Relaxed surfaces of ZrPa2N3 (P-3m1)

Miller indices refer to the conventional cell with roughly a = 3.4 Å, c = 8.7 Å. A slab's termination, or an adsorbate's site, needn't be the most stable one. Unless it was free, the lattice is the bulk crystal's, which may come from another functional.

A (10-12) slab with N added as an adsorbate (19 N, 12 Pa and 6 Zr atoms), relaxed in r2SCAN with the first 24 atoms held:
37
Lattice="6.7659 0 0 0 10.3162 0 0 0 20.4796" pbc="T T F"
N 0 3.495 6.405
N 3.383 3.495 6.405
Pa 1.691 1.73 6.56
Pa 5.074 1.73 6.56
Pa 1.691 5.278 6.613
Pa 5.074 5.278 6.613
N 0 7.012 6.643
N 3.383 7.012 6.643
N 0 10.278 6.574
N 3.383 10.278 6.574
Zr 1.691 8.639 6.823
Zr 5.074 8.639 6.823
Pa 0 3.563 8.939
Pa 3.383 3.563 8.939
Pa 0 0.097 9.041
Pa 3.383 0.097 9.041
N 1.691 1.83 8.99
N 5.074 1.83 8.99
N 1.691 5.405 8.991
N 5.074 5.405 8.991
Zr 0 6.988 8.99
Zr 3.383 6.988 8.99
N 1.691 8.571 8.989
N 5.074 8.571 8.989
N 0 3.856 11.146
Zr 1.721 5.347 11.138
Zr 5.045 5.347 11.138
N 0 6.973 11.33
N 0 10.075 11.326
N 3.383 3.717 11.405
N 3.383 6.909 11.37
Pa 1.731 8.622 11.381
Pa 5.035 8.622 11.381
N 3.383 0.052 11.585
Pa 1.63 1.925 11.59
Pa 5.136 1.925 11.59
N 0 1.867 12.879

A (10-12) slab (18 N, 12 Pa and 6 Zr atoms), relaxed in r2SCAN with the first 24 atoms held:
36
Lattice="6.7659 0 0 0 10.3162 0 0 0 20.4796" pbc="T T F"
N 0 3.495 6.405
N 3.383 3.495 6.405
Pa 1.691 1.73 6.56
Pa 5.074 1.73 6.56
Pa 1.691 5.278 6.613
Pa 5.074 5.278 6.613
N 0 7.012 6.643
N 3.383 7.012 6.643
N 0 10.278 6.574
N 3.383 10.278 6.574
Zr 1.691 8.639 6.823
Zr 5.074 8.639 6.823
Pa 0 3.563 8.939
Pa 3.383 3.563 8.939
Pa 0 0.097 9.041
Pa 3.383 0.097 9.041
N 1.691 1.83 8.99
N 5.074 1.83 8.99
N 1.691 5.405 8.991
N 5.074 5.405 8.991
Zr 0 6.988 8.99
Zr 3.383 6.988 8.99
N 1.691 8.571 8.989
N 5.074 8.571 8.989
Zr 1.692 5.337 11.158
Zr 5.074 5.337 11.158
N 0 6.971 11.337
N 3.383 6.971 11.337
Pa 1.692 1.933 11.422
Pa 5.074 1.933 11.422
N 0 3.704 11.405
N 3.383 3.704 11.405
Pa 1.691 8.699 11.367
Pa 5.075 8.699 11.367
N 0 0.168 11.574
N 3.383 0.168 11.574
